Relaxed surfaces of Mg2RhB5Be (Pbam)

Miller indices refer to the conventional cell with roughly a = 9.1 Å, b = 11.3 Å, c = 3.4 Å. A slab's termination, or an adsorbate's site, needn't be the most stable one. Unless it was free, the lattice is the bulk crystal's, which may come from another functional.

A (041) slab (100 B, 20 Be, 40 Mg and 20 Rh atoms), relaxed in r2SCAN:
180
Lattice="9.0214 0 0 0 17.8767 0 0 0 24.3972" pbc="T T F"
B 5.357 0.911 7.364
Be 6.285 5.246 7.423
B 8.175 9.849 7.364
Be 7.247 14.184 7.423
B 8.482 0.986 7.628
Rh 5.374 3.077 7.574
B 0.746 5.559 7.61
B 5.05 9.924 7.628
Rh 8.158 12.016 7.574
B 3.764 14.497 7.61
B 2.267 0.992 7.739
B 6.875 1.293 7.661
Mg 0.852 7.92 7.727
Mg 6.51 7.89 7.731
B 2.244 9.93 7.739
B 6.657 10.231 7.661
Mg 7.022 16.828 7.731
Mg 3.659 16.858 7.727
Mg 8.19 3.435 7.841
B 4.445 4.899 7.842
Mg 5.342 12.373 7.841
B 0.066 13.837 7.842
Mg 2.511 3.417 7.879
B 8.222 5.923 7.869
Mg 1.999 12.356 7.879
B 5.311 14.862 7.869
B 3.886 1.353 7.955
B 0.624 10.291 7.955
Be 2.645 6.042 8.116
Be 1.866 14.98 8.116
B 0.849 1.719 8.165
B 3.661 10.657 8.165
B 4.632 6.405 8.294
Rh 3.624 8.413 8.336
B 8.9 15.343 8.294
Rh 0.887 17.351 8.336
B 4.446 2.336 9.397
B 8.154 6.922 9.418
B 0.064 11.274 9.397
B 5.378 15.861 9.418
Rh 5.406 0.287 9.522
Be 6.426 2.476 9.518
Rh 8.126 9.225 9.522
Be 7.106 11.414 9.518
B 0.746 2.723 9.635
B 3.765 11.661 9.635
B 5.089 7.231 9.738
B 8.443 16.17 9.738
B 2.204 7.218 9.768
B 2.307 16.156 9.768
Mg 6.468 5.029 9.979
Mg 0.791 5.12 10.019
Mg 7.064 13.967 9.979
Mg 3.72 14.059 10.019
Mg 8.242 0.733 10.11
Mg 5.291 9.671 10.11
Mg 2.544 0.733 10.176
B 6.741 7.516 10.159
Mg 1.967 9.672 10.176
B 6.791 16.454 10.159
B 8.258 3.171 10.327
B 0.553 7.606 10.272
B 5.274 12.109 10.327
B 3.957 16.545 10.272
Rh 3.633 5.519 10.386
Rh 0.878 14.458 10.386
Be 2.606 3.318 10.505
B 3.648 7.829 10.529
Be 1.905 12.257 10.505
B 0.863 16.767 10.529
B 4.558 3.385 10.67
B 8.974 12.323 10.67
B 0.081 8.649 11.576
B 4.429 17.587 11.576
B 8.159 4.249 11.72
Rh 8.105 6.543 11.701
Be 7.138 8.774 11.693
B 5.373 13.188 11.72
Rh 5.427 15.481 11.701
Be 6.394 17.712 11.693
B 5.086 4.457 11.905
B 3.741 8.925 11.882
B 8.446 13.395 11.905
B 0.77 17.864 11.882
B 2.216 4.581 11.99
B 2.295 13.519 11.99
Mg 6.521 2.41 12.129
Mg 7.011 11.348 12.129
Mg 0.787 2.45 12.162
Mg 5.297 6.987 12.235
Mg 3.724 11.388 12.162
Mg 8.235 15.926 12.235
Mg 2.01 7.028 12.269
Mg 2.5 15.966 12.269
B 6.727 4.857 12.407
B 6.805 13.795 12.407
B 8.252 0.512 12.515
B 0.575 4.981 12.492
B 5.28 9.451 12.515
B 3.935 13.919 12.492
Be 2.627 0.664 12.705
Rh 3.595 2.895 12.696
B 3.649 5.188 12.677
Be 1.884 9.602 12.705
Rh 0.916 11.833 12.696
B 0.862 14.126 12.677
B 4.592 0.788 12.821
B 8.94 9.727 12.821
B 0.047 6.053 13.727
B 4.464 14.991 13.727
B 8.158 1.609 13.868
Be 7.117 6.119 13.893
B 5.374 10.547 13.868
Be 6.416 15.058 13.893
Rh 8.144 3.918 14.012
Rh 5.388 12.856 14.012
B 5.064 1.831 14.125
B 3.748 6.267 14.07
B 8.468 10.77 14.125
B 0.763 15.205 14.07
B 2.23 1.922 14.238
Mg 7.054 8.704 14.221
B 2.281 10.86 14.238
Mg 6.478 17.642 14.221
Mg 3.731 8.704 14.287
Mg 0.78 17.643 14.287
Mg 5.302 4.317 14.378
Mg 1.958 4.409 14.418
Mg 2.553 13.347 14.418
Mg 8.231 13.255 14.378
B 6.714 2.22 14.629
B 6.818 11.158 14.629
B 0.578 2.206 14.66
B 3.933 11.145 14.66
B 5.257 6.714 14.763
B 8.275 15.653 14.763
Rh 3.616 0.212 14.875
Be 1.916 6.961 14.88
Rh 0.895 9.15 14.875
Be 2.595 15.9 14.88
B 3.643 2.515 14.979
B 8.957 7.102 15
B 0.867 11.453 14.979
B 4.575 16.04 15
Rh 8.135 1.024 16.061
B 0.121 3.033 16.104
Rh 5.397 9.963 16.061
B 4.39 11.971 16.104
B 5.36 7.718 16.232
B 8.172 16.657 16.232
Be 7.156 3.395 16.281
Be 6.377 12.334 16.281
B 8.397 8.085 16.442
B 5.135 17.023 16.442
B 3.711 3.514 16.528
Mg 7.022 6.02 16.518
B 0.8 12.452 16.528
Mg 6.51 14.958 16.518
B 8.956 4.538 16.555
Mg 3.679 6.003 16.556
B 4.576 13.477 16.555
Mg 0.831 14.941 16.556
Mg 1.999 1.548 16.667
Mg 5.363 1.518 16.671
B 2.365 8.144 16.737
B 6.778 8.445 16.659
Mg 2.512 10.486 16.667
Mg 8.169 10.456 16.671
B 2.146 17.083 16.737
B 6.755 17.384 16.659
B 5.257 3.878 16.788
Rh 0.863 6.36 16.824
B 3.972 8.451 16.77
B 8.275 12.817 16.788
Rh 3.647 15.298 16.824
B 0.539 17.39 16.77
Be 1.775 4.191 16.974
B 0.846 8.527 17.033
Be 2.736 13.13 16.974
B 3.665 17.465 17.033

A (231) slab (100 B, 20 Be, 40 Mg and 20 Rh atoms), relaxed in r2SCAN:
180
Lattice="11.3959 0 0 -5.0147 13.9291 0 0 0 24.6219" pbc="T T F"
B -0.176 6.031 7.124
Mg 2.105 6.796 7.151
B 0.832 4.792 7.32
Rh -1.141 4.121 7.429
Be 3.5 9.228 7.382
B 8.599 2.828 7.501
B 6.103 12.882 7.461
B 3.648 1.863 7.629
B -4.173 11.626 7.585
Mg -2.755 13.645 7.555
Mg 5.725 2.928 7.657
B 6.485 5.241 7.676
B -0.404 7.543 7.668
Rh 5.211 10.969 7.719
Be 4.748 0.446 7.832
B 7.75 4.205 7.818
Mg 8.787 6.465 7.77
B 4.242 7.501 7.793
B -1.371 8.749 7.891
Mg 0.753 9.787 7.943
Be 9.989 1.734 7.963
B 1.592 12.049 8.049
B 2.855 10.923 8.114
Mg 3.695 13.229 8.052
Mg 0.996 2.549 8.232
B 3.321 3.33 8.289
B 2.221 4.67 8.284
Rh 4.408 5.419 8.257
Be 6.111 6.996 8.34
B 0.022 0.297 8.355
B 5.036 8.756 8.412
Mg 7.417 9.343 8.491
B -2.759 11.44 8.456
B -1.655 10.171 8.641
Rh -0.515 12.133 8.571
B 1.22 13.498 8.673
B 8.918 4.455 9.224
B 6.062 1.048 9.375
B 10.081 3.155 9.414
Rh 7.913 2.362 9.491
B 2.477 5.849 9.546
Be 1.119 7.67 9.54
B 3.952 11.241 9.482
Mg -0.061 5.327 9.591
B 5.203 9.895 9.64
B 1.083 0.435 9.658
B 4.375 3.581 9.651
Rh 2.968 9.186 9.719
Mg 6.388 12.138 9.817
Mg 3.472 1.292 9.968
B 7.7 7.118 9.959
B -0.545 10.466 10.044
Be -2.489 12.836 9.968
B 5.674 2.537 10.145
Mg 6.568 4.908 10.073
B 8.842 5.887 10.201
Mg -1.451 8.114 10.212
Be 7.584 0.148 10.279
Rh 2.247 3.751 10.427
Mg 1.637 11.626 10.402
Mg 10.131 0.941 10.504
B 0.756 9.368 10.466
B -0.041 3.138 10.596
Be 4.017 5.371 10.634
B 2.651 7.07 10.634
B 4.04 12.594 10.575
B 1.099 1.794 10.694
Mg 5.217 7.664 10.726
Rh -2.761 10.572 10.678
B 6.452 9.851 10.814
B -0.926 11.98 10.819
B 7.568 8.563 10.908
B 6.784 2.897 11.452
B 7.879 1.628 11.647
Mg 9.113 3.765 11.634
B -1.145 13.391 11.641
Rh 5.717 0.883 11.74
B 1.864 9.631 11.726
B 0.298 4.293 11.806
Be -1.129 6.076 11.774
B 2.991 8.272 11.816
B 5.201 12.792 11.812
B 2.202 2.054 11.937
Rh 0.736 7.625 11.922
Mg 4.231 10.504 11.886
Mg -3.732 13.704 12.124
Mg 4.39 3.316 12.22
B 5.48 5.528 12.178
B -2.713 8.907 12.235
Be 6.763 11.263 12.169
B 3.474 0.956 12.386
B 6.677 4.335 12.444
Mg 7.766 6.548 12.402
Mg -0.523 10.088 12.498
Be 0.379 12.529 12.453
Rh 0.024 2.239 12.7
B -1.442 7.809 12.685
Mg 2.911 13.289 12.736
B 9.166 1.591 12.806
Be 1.89 3.788 12.848
B 0.462 5.57 12.816
B 1.94 11 12.81
B 10.292 0.232 12.896
Rh 6.44 8.98 12.882
Mg 3.043 6.099 12.988
B 4.278 8.235 12.975
B -3.109 10.401 12.981
B 5.372 6.966 13.17
B 4.588 1.301 13.714
B 5.704 0.013 13.808
B -3.328 11.812 13.803
Mg 6.94 2.2 13.896
B -0.339 8.069 13.928
Rh -1.493 13.22 13.944
B 9.506 2.793 13.988
Be 8.139 4.493 13.988
B 0.802 6.725 14.026
B 3.102 11.199 14.047
Mg 2.026 8.922 14.118
B 0.004 0.496 14.156
Rh -1.486 6.113 14.195
Mg 5.505 12.166 14.22
Be 4.573 9.715 14.343
Mg 2.211 1.75 14.409
B 3.314 3.976 14.421
Mg 5.588 4.955 14.549
B 6.482 7.326 14.477
B -3.71 13.327 14.578
B 4.457 2.746 14.663
Mg -2.711 8.571 14.653
Be -1.765 10.957 14.654
Mg 0.754 11.654 14.805
Rh 9.188 0.678 14.903
Mg 0.821 4.537 15.031
B 7.782 6.282 14.971
B -0.322 9.428 14.964
B 1.938 13.898 14.982
Be -0.358 2.193 15.082
B 9.679 4.015 15.076
Rh 4.243 7.502 15.131
B 3.189 12.552 15.139
B 2.075 6.708 15.208
B 6.095 8.815 15.247
B 3.239 5.408 15.398
B 5.922 10.294 15.949
B -2.599 13.621 15.981
Mg 4.74 0.52 16.131
Rh -3.739 11.66 16.051
B 7.121 1.107 16.21
B -1.496 12.352 16.166
Be 6.046 2.868 16.282
B -1.46 5.193 16.338
B 8.836 6.533 16.333
B 0.739 9.566 16.267
Rh 7.749 4.445 16.365
Mg -0.236 7.314 16.389
B 4.287 12.869 16.508
Mg 3.447 10.564 16.57
B 5.55 11.743 16.573
Mg 0.007 0.076 16.679
B 2.131 1.114 16.731
Be 2.167 8.129 16.659
B 7.914 2.363 16.829
B 4.407 5.659 16.804
Be 7.409 9.417 16.79
Mg 3.37 3.399 16.852
B 5.672 4.623 16.945
Rh 1.93 12.823 16.903
B 1.165 2.32 16.954
Mg 6.431 6.936 16.965
B 8.509 8 16.993
B -0.081 12.166 17.037
B 3.557 7.036 17.121
Mg -1.499 10.147 17.067
Be 8.656 0.636 17.24
Rh 1.902 5.743 17.193
B 1.039 10.91 17.161
B -0.072 5.071 17.302
Mg 10.052 3.068 17.47
B 0.937 3.833 17.498

A (021) slab (80 B, 16 Be, 32 Mg and 16 Rh atoms), relaxed in r2SCAN:
144
Lattice="9.0214 0 0 0 13.1962 0 0 0 26.2128" pbc="T T F"
B 2.146 0.972 7.298
B 2.364 7.57 7.298
B 1.04 2.039 7.674
B 2.945 2.301 7.727
B 3.471 8.637 7.674
B 1.566 8.899 7.727
Mg 3.738 5.873 7.94
Mg 0.773 12.471 7.94
Mg 7.007 5.911 7.981
Mg 6.526 12.509 7.981
B 3.913 3.462 8.238
B 0.597 10.06 8.238
Rh 0.946 6.441 8.298
Rh 3.565 13.039 8.298
B 0.038 3.083 8.416
Be 7.127 3.235 8.366
B 4.473 9.681 8.416
Be 6.405 9.833 8.366
Be 1.739 4.178 8.698
B 5.316 4.159 8.716
Be 2.772 10.776 8.698
B 8.216 10.757 8.716
B 8.853 4.602 8.932
B 4.679 11.2 8.932
Rh 8.142 1.249 9.107
Rh 5.39 7.848 9.107
Mg 5.294 1.727 9.412
Mg 8.238 8.326 9.412
B 5.386 5.606 9.737
B 8.146 12.204 9.737
Mg 1.963 1.663 9.806
Mg 2.547 8.261 9.806
B 2.288 5.849 10.004
B 8.411 5.867 9.951
B 2.223 12.447 10.004
B 5.121 12.465 9.951
B 3.93 6.428 10.335
B 6.777 6.4 10.282
B 0.581 13.026 10.335
B 6.755 12.998 10.282
B 3.66 0.103 10.501
B 0.851 6.702 10.501
Mg 3.712 4.011 10.838
Mg 0.799 10.609 10.838
Mg 7.016 3.993 10.861
Mg 6.516 10.591 10.861
Rh 0.898 4.519 11.15
Rh 3.613 11.117 11.15
B 0.098 1.216 11.243
B 4.413 7.814 11.243
Be 7.148 1.454 11.295
Be 6.384 8.052 11.295
B 3.761 1.596 11.415
B 0.749 8.195 11.415
B 5.252 2.334 11.85
B 8.28 8.932 11.85
Rh 5.401 5.953 12.025
Rh 8.131 12.551 12.025
Be 1.883 2.5 12.056
B 8.914 2.641 12.051
Be 2.628 9.098 12.056
B 4.619 9.239 12.051
Mg 2.483 6.527 12.429
Mg 8.228 6.518 12.375
Mg 2.028 13.126 12.429
Mg 5.304 13.116 12.375
B 5.362 3.804 12.78
B 8.17 10.402 12.78
B 8.432 4.047 12.899
B 5.1 10.645 12.899
B 2.284 4.174 12.988
B 2.226 10.772 12.988
B 6.795 4.599 13.225
B 6.737 11.197 13.225
B 3.921 4.726 13.314
B 0.589 11.325 13.314
B 0.851 4.969 13.433
B 3.659 11.567 13.433
Mg 6.994 2.246 13.784
Mg 3.718 2.255 13.838
Mg 6.538 8.844 13.784
Mg 0.793 8.854 13.838
Rh 0.89 2.82 14.188
B 4.403 6.132 14.162
Be 6.393 6.273 14.157
Rh 3.62 9.418 14.188
B 0.108 12.73 14.162
Be 7.139 12.871 14.157
B 0.742 6.439 14.363
B 3.769 13.037 14.363
B 5.26 0.578 14.798
B 8.272 7.177 14.798
Be 1.873 0.721 14.917
Be 2.637 7.319 14.917
B 8.924 0.959 14.97
B 4.608 7.557 14.97
Rh 5.409 4.254 15.063
Rh 8.123 10.852 15.063
Mg 2.505 4.78 15.352
Mg 8.223 4.762 15.374
Mg 2.005 11.378 15.352
Mg 5.31 11.36 15.374
B 5.361 2.071 15.712
B 8.171 8.67 15.712
B 8.44 2.345 15.877
B 2.266 2.373 15.931
B 5.092 8.943 15.877
B 2.244 8.971 15.931
B 6.799 2.924 16.209
B 6.734 9.522 16.209
B 3.9 2.906 16.262
B 0.61 9.504 16.262
Mg 7.058 0.512 16.407
Mg 6.474 7.11 16.407
B 0.875 3.167 16.475
B 3.636 9.765 16.475
Mg 3.728 0.447 16.801
Mg 0.783 7.046 16.801
Rh 0.88 0.925 17.106
Rh 3.631 7.524 17.106
B 4.342 4.171 17.281
B 0.168 10.769 17.281
B 0.806 4.614 17.497
Be 6.25 4.595 17.515
B 3.705 11.212 17.497
Be 7.283 11.193 17.515
Be 2.616 5.538 17.847
B 4.548 5.69 17.797
Be 1.894 12.136 17.847
B 8.984 12.288 17.797
Rh 5.457 2.332 17.915
Rh 8.076 8.93 17.915
B 8.424 5.311 17.974
B 5.108 11.909 17.974
Mg 2.496 2.862 18.231
Mg 2.015 9.46 18.231
Mg 8.249 2.9 18.273
Mg 5.283 9.498 18.273
B 7.982 0.136 18.539
B 7.455 6.472 18.486
B 5.55 6.734 18.539
B 6.077 13.07 18.486
B 6.875 1.203 18.915
B 6.657 7.801 18.915

A (011) slab (80 B, 16 Be, 32 Mg and 16 Rh atoms), relaxed in r2SCAN:
144
Lattice="9.0214 0 0 0 11.738 0 0 0 27.4202" pbc="T T F"
B 1.289 6.885 7.087
Be 2.61 5.588 7.226
B 4.18 6.684 7.259
Mg 0.505 0.373 7.499
B 5.723 7.053 7.553
B 8.858 7.095 7.688
Mg 6.083 11.623 7.661
B 7.257 7.237 7.772
B 2.72 7.422 7.763
Rh 3.228 0.929 7.869
B 4.336 8.169 7.981
Mg 5.034 2.923 8.15
B 1.253 8.272 8.064
Be 6.666 9.039 8.057
Rh 7.709 2.307 8.281
B 0.607 9.787 8.405
Mg 1.552 3.32 8.484
B 4.843 9.595 8.549
B 8.183 10.493 8.681
Be 2.25 10.872 8.782
Mg 7.57 5.187 8.999
B 4.17 11.004 9.025
B 7.805 0.3 9.318
Mg 4.003 5.703 9.339
Rh 1.346 6.268 9.344
B 4.722 0.781 9.519
B 1.84 1.053 9.563
B 6.377 1.139 9.649
B 0.192 1.466 9.676
B 3.29 1.901 9.814
Rh 5.748 7.765 9.841
Mg 8.465 8.256 9.875
Be 6.745 3.008 10.111
B 8.707 3.053 10.155
B 3.814 3.452 10.249
Mg 3.002 8.7 10.171
B 5.262 4.164 10.446
B 0.362 4.508 10.615
Mg 6.076 10.55 10.638
Be 2.277 4.6 10.682
Mg 0.504 11.019 10.734
B 5.736 5.72 10.987
Rh 3.206 11.577 10.975
B 8.847 6.07 11.059
B 7.187 6.509 11.2
B 2.678 6.422 11.268
Rh 7.758 1.385 11.448
B 4.326 6.885 11.406
B 1.216 7.235 11.434
Mg 5.033 1.906 11.63
Mg 1.528 2.298 11.761
Be 6.801 8.321 11.792
B 4.869 8.433 11.856
B 0.704 8.798 11.897
B 8.299 9.518 12.122
B 4.135 9.883 12.281
Be 2.204 9.975 12.295
Mg 7.51 4.258 12.351
Mg 4.013 4.685 12.489
B 7.812 11.086 12.618
Rh 1.273 5.201 12.665
B 4.701 11.426 12.734
B 1.837 0.056 12.863
B 6.353 0.133 12.871
B 0.197 0.5 12.995
B 3.291 0.851 13.103
Rh 5.811 6.73 13.134
Mg 8.525 7.243 13.276
Mg 2.978 7.679 13.436
Be 6.747 1.956 13.451
B 8.667 2.045 13.48
B 3.795 2.419 13.593
B 5.227 3.124 13.828
B 0.354 3.498 13.941
Be 2.275 3.587 13.969
Mg 6.044 9.602 13.984
Mg 0.497 10.038 14.144
B 5.73 4.692 14.317
Rh 3.211 10.551 14.286
B 8.825 5.043 14.425
B 2.668 5.41 14.549
B 7.185 5.487 14.557
B 4.32 5.855 14.687
Rh 7.749 0.342 14.755
B 1.209 6.195 14.802
Mg 5.008 0.857 14.931
Mg 1.512 1.285 15.069
Be 6.817 7.306 15.125
B 4.887 7.398 15.139
B 0.722 7.762 15.298
B 8.317 8.483 15.523
B 4.153 8.848 15.564
Be 2.22 8.959 15.628
Mg 7.493 3.244 15.659
Mg 3.989 3.636 15.79
Rh 1.264 4.158 15.972
B 7.805 10.046 15.986
B 4.695 10.395 16.014
B 1.834 10.772 16.22
B 6.344 10.859 16.152
Rh 5.815 5.704 16.445
B 0.175 11.211 16.362
B 3.286 11.561 16.433
Be 6.745 0.943 16.738
Mg 8.518 6.261 16.686
B 8.659 1.034 16.805
Mg 2.945 6.73 16.783
B 3.76 1.379 16.974
B 5.207 2.091 17.171
Mg 6.019 8.581 17.249
B 0.314 2.49 17.265
Be 2.277 2.534 17.309
Mg 0.556 9.025 17.545
B 5.731 3.642 17.606
Rh 3.273 9.516 17.58
B 8.829 4.077 17.744
B 2.645 4.404 17.771
B 7.181 4.489 17.858
B 4.299 4.761 17.901
B 1.216 5.243 18.102
Rh 7.675 11.013 18.076
Mg 5.018 11.578 18.081
Mg 1.451 0.355 18.421
B 4.851 6.277 18.395
Be 6.771 6.408 18.638
B 0.839 6.788 18.739
Mg 7.469 2.223 18.936
B 4.178 7.686 18.872
B 8.414 7.494 19.015
Rh 1.312 3.236 19.139
Mg 3.987 2.619 19.271
Be 2.356 8.242 19.364
B 7.769 9.009 19.356
B 4.685 9.111 19.439
Rh 5.794 4.613 19.552
B 1.765 10.044 19.648
B 6.301 9.858 19.657
B 0.163 10.186 19.732
Mg 2.938 5.658 19.759
Mg 8.516 5.17 19.921
B 3.299 10.228 19.867
B 4.841 10.596 20.161
Be 6.412 11.692 20.194
B 7.733 10.396 20.333

A (101) slab (80 B, 16 Be, 32 Mg and 16 Rh atoms), relaxed in r2SCAN:
144
Lattice="9.6699 0 0 0 11.2098 0 0 0 27.6167" pbc="T T F"
B 6.851 3.657 7.234
B 6.932 2.083 7.529
Be 6.226 5.387 7.466
B 7.155 0.514 7.728
Be 8.896 1.309 7.681
Mg 1.209 10.385 7.903
B 7.84 4.764 8.009
Mg 2.326 7.12 8.015
Rh 1.635 1.725 8.053
B 8.801 7.704 8.068
B 8.268 10.686 8.065
B 8.175 3.147 8.211
B 7.791 6.413 8.184
Mg 3.535 4.057 8.336
B 8.805 9.258 8.538
Mg 4.682 1.05 8.706
Be 0.005 6.234 8.723
Rh 3.846 9.259 8.716
B 9.648 2.724 8.845
B 0.409 8.248 9.079
B 1.338 3.538 9.347
Rh 6.067 3.577 9.345
B 1.626 5.232 9.35
Mg 5.555 6.727 9.357
Mg 6.554 9.771 9.419
B 1.939 8.805 9.685
B 2.082 0.731 9.752
B 2.595 2.415 9.892
B 3.034 5.94 9.946
Mg 7.704 1.419 9.991
B 2.494 10.392 10.026
B 3.367 7.625 10.153
Rh 8.205 7.644 10.224
B 4.145 2.828 10.446
Mg 8.712 4.5 10.39
Be 4.461 4.763 10.555
Be 4.36 10.401 10.575
B 4.714 8.482 10.724
Rh 0.597 1.979 10.936
B 5.497 2.005 10.945
Mg 0.133 10.15 10.874
B 5.872 0.336 11.075
Mg 1.133 6.978 11.13
B 6.25 4.815 11.285
B 6.249 7.993 11.311
B 6.789 3.201 11.47
B 6.788 6.377 11.508
Mg 2.226 4.155 11.55
B 7.23 10.807 11.593
Rh 2.798 9.15 11.833
B 7.601 9.153 11.787
Mg 3.203 1.026 12.017
B 8.317 2.706 12.063
Be 8.656 0.809 12.186
Be 8.594 6.412 12.169
B 8.952 8.323 12.349
Mg 4.398 6.604 12.454
B 0.018 3.533 12.57
Rh 4.784 3.567 12.558
B 0.376 5.219 12.682
Mg 5.387 9.75 12.817
B 0.78 0.728 12.873
B 0.823 8.776 12.923
B 1.321 2.344 13.084
B 1.366 10.394 13.131
Mg 6.425 1.399 13.201
B 1.778 5.914 13.24
B 2.139 7.589 13.409
Rh 7.038 7.586 13.455
Mg 7.395 4.547 13.563
B 2.861 2.815 13.673
Be 3.191 4.723 13.801
Be 3.167 10.328 13.815
B 3.497 8.419 13.944
Mg 8.633 10.152 14.054
B 4.219 1.984 14.208
Rh 8.989 1.981 14.161
B 4.58 0.309 14.376
Mg 9.603 7.004 14.416
B 4.992 4.789 14.486
B 5.037 7.949 14.533
B 5.535 3.171 14.694
B 5.578 6.333 14.744
Mg 0.97 4.145 14.8
B 5.982 10.823 14.934
B 6.34 9.137 15.047
Rh 1.574 9.172 15.059
Mg 1.96 0.999 15.163
B 7.076 2.718 15.268
Be 7.434 0.807 15.447
Be 7.372 6.414 15.431
Mg 3.155 6.631 15.6
B 7.711 8.311 15.553
Rh 3.56 3.546 15.784
B 8.427 3.548 15.829
B 8.798 5.202 16.024
B 9.239 0.772 16.109
B 9.239 8.806 16.147
Mg 4.132 9.76 16.066
B 0.109 2.388 16.305
B 0.107 10.42 16.332
Mg 5.224 1.373 16.486
B 0.486 5.941 16.542
Mg 6.225 4.546 16.743
B 0.861 7.61 16.671
Rh 5.761 7.584 16.68
B 1.644 2.877 16.893
Be 1.998 4.796 17.041
Be 1.897 10.368 17.062
B 2.212 8.433 17.171
Mg 7.316 10.105 17.226
Rh 7.823 2.039 17.393
B 2.991 2.02 17.463
B 3.864 4.787 17.591
Mg 8.324 7.024 17.626
B 3.324 0.335 17.67
B 3.763 8.02 17.725
B 4.419 3.2 17.932
B 4.276 6.336 17.864
Mg 9.474 4.166 18.197
Mg 0.803 1.122 18.259
B 5.02 9.143 18.27
Rh 0.291 9.182 18.272
B 4.732 10.837 18.267
B 5.949 2.643 18.538
B 6.38 8.329 18.772
Be 6.353 0.629 18.894
Rh 2.511 3.654 18.901
Mg 1.676 6.655 18.911
B 7.223 3.653 19.079
Mg 2.823 9.662 19.281
B 8.237 0.808 19.433
B 7.853 8.752 19.405
B 7.227 2.1 19.549
Mg 4.031 1.515 19.601
B 7.759 5.081 19.551
Rh 4.722 7.33 19.564
B 8.188 10.368 19.607
Mg 5.149 4.78 19.714
B 8.873 6.119 19.889
Be 7.132 6.914 19.935
B 9.096 7.688 20.088
Be 0.132 10.992 20.15
B 9.177 9.262 20.382

A (111) slab (80 B, 16 Be, 32 Mg and 16 Rh atoms), relaxed in r2SCAN with the first 52 atoms held:
144
Lattice="9.6699 0 0 1.2534 11.6708 0 0 0 26.849" pbc="T T F"
B 7.463 3.332 11.401
Mg 3.436 2.578 11.507
B 9.525 1.11 11.586
B 3.909 9.097 11.643
B 3.255 10.629 11.824
B 6.055 6.945 11.882
Mg 2.473 5.478 11.961
B 8.117 4.724 12.067
B 1.209 1.76 12.318
Rh 5.982 1.793 12.303
B 7.595 6.331 12.323
Be 5.705 8.818 12.284
Mg 8.898 11.21 12.317
B 2.523 0.453 12.467
Mg 1.512 8.593 12.477
Be 9.913 4.617 12.758
B 1.659 3.294 12.943
Mg 5.72 4.704 13.041
B 8.909 7.356 13.148
B 7.12 9.837 13.148
B 4.063 0.737 13.168
Rh 4.136 7.375 13.178
B 10.263 6.414 13.419
B 8.459 8.985 13.439
Rh 1.774 11.448 13.409
B 6.671 11.467 13.44
Mg 8.606 2.448 13.547
B 2.998 3.858 13.644
Be 4.413 2.535 13.83
B 2.133 6.698 14.12
Mg 4.398 10.229 14.11
B 6.731 0.821 14.265
B 3.447 5.391 14.269
Rh 8.344 5.359 14.285
Mg 6.682 7.613 14.27
Be 9.874 10.004 14.303
B 6.209 2.428 14.521
Mg 2.183 1.674 14.627
B 8.271 0.206 14.705
B 2.655 8.193 14.763
B 2.001 9.725 14.944
B 4.802 6.041 15.002
Mg 1.22 4.574 15.08
B 6.863 3.82 15.186
Rh 4.729 0.889 15.422
B 9.626 0.857 15.438
B 6.341 5.427 15.442
Be 4.452 7.914 15.404
Mg 7.645 10.306 15.437
Mg 9.929 7.689 15.597
B 2.523 11.22 15.587
Be 8.66 3.713 15.877
Rh 3.017 1.508 7.447
Be 6.943 4.141 7.496
B 5.731 5.508 7.481
Mg 1.336 4.181 7.597
B 5.965 6.997 7.912
B 5.986 8.624 7.95
Be 1.501 0.002 7.961
Mg 5.686 0.505 8.102
Mg 9.284 9.339 8.063
B 9.257 2.667 8.231
Rh 1.137 7.07 8.238
Mg 4.703 3.454 8.345
B 1.026 1.888 8.413
B 8.718 4.182 8.387
B 5.101 9.897 8.546
Mg 3.724 6.388 8.66
B 7.257 7.853 8.739
B 4.544 11.412 8.737
B 9.307 5.638 8.899
Be 6.967 9.722 9
Mg 8.89 0.479 9.198
B 2.44 2.608 9.176
Rh 7.279 2.708 9.214
B 8.781 7.222 9.175
B 3.792 1.3 9.409
Mg 2.736 9.471 9.443
Be 1.485 5.489 9.691
B 2.891 4.156 9.762
Mg 6.989 5.595 9.841
B 8.325 10.765 9.84
B 10.099 8.264 10.009
B 5.317 1.663 10.106
Rh 5.328 8.246 10.07
Rh 1.792 0.652 10.282
B 6.722 0.745 10.314
B 1.819 7.336 10.309
B 9.726 9.933 10.31
Mg 9.869 3.325 10.54
B 4.24 4.768 10.469
Be 5.645 3.46 10.714
B 3.38 7.588 10.983
Mg 5.7 11.099 10.978
B 4.682 6.301 11.119
Mg 7.914 8.529 11.114
B 7.977 1.711 11.168
Rh 9.596 6.288 11.185
Be 1.426 10.889 11.197
B 0.326 2.381 16.065
Mg 4.532 3.795 16.115
B 5.842 8.938 16.241
B 7.623 6.437 16.255
B 4.069 11.523 16.267
Mg 7.566 1.637 16.444
Rh 2.887 6.48 16.38
B 9.02 5.519 16.49
Rh 10.195 10.629 16.522
B 5.445 10.569 16.558
B 7.249 8.133 16.686
B 1.681 2.93 16.767
Be 3.144 1.65 16.933
Mg 3.086 9.285 17.146
B 0.827 5.902 17.197
Mg 5.476 6.704 17.319
B 2.316 4.35 17.35
Rh 7.09 4.441 17.357
Be 8.63 9.174 17.507
B 6.746 11.634 17.477
B 4.859 1.547 17.712
Mg 0.829 0.801 17.861
B 1.348 7.381 17.956
B 8.327 11.174 17.98
B 3.647 5.001 18.111
B 10.39 8.91 18.122
Mg 9.617 3.746 18.295
B 6.366 1.106 18.386
B 5.845 2.798 18.438
Rh 4.619 11.589 18.425
Mg 8.521 6.736 18.525
B 5.177 4.496 18.587
Mg 6.383 9.447 18.563
B 9.521 10.248 18.687
Be 3.47 7.02 18.829
B 1.438 10.345 18.848
Rh 1.773 5.584 19.011
Be 7.57 2.442 19.063
Mg 3.223 2.849 19.085
B 2.945 10.708 19.25
B 6.509 3.927 19.519
B 6.339 5.518 19.48
B 4.121 9.639 19.545
B 5.673 6.949 19.724
B 4.769 8.207 19.689
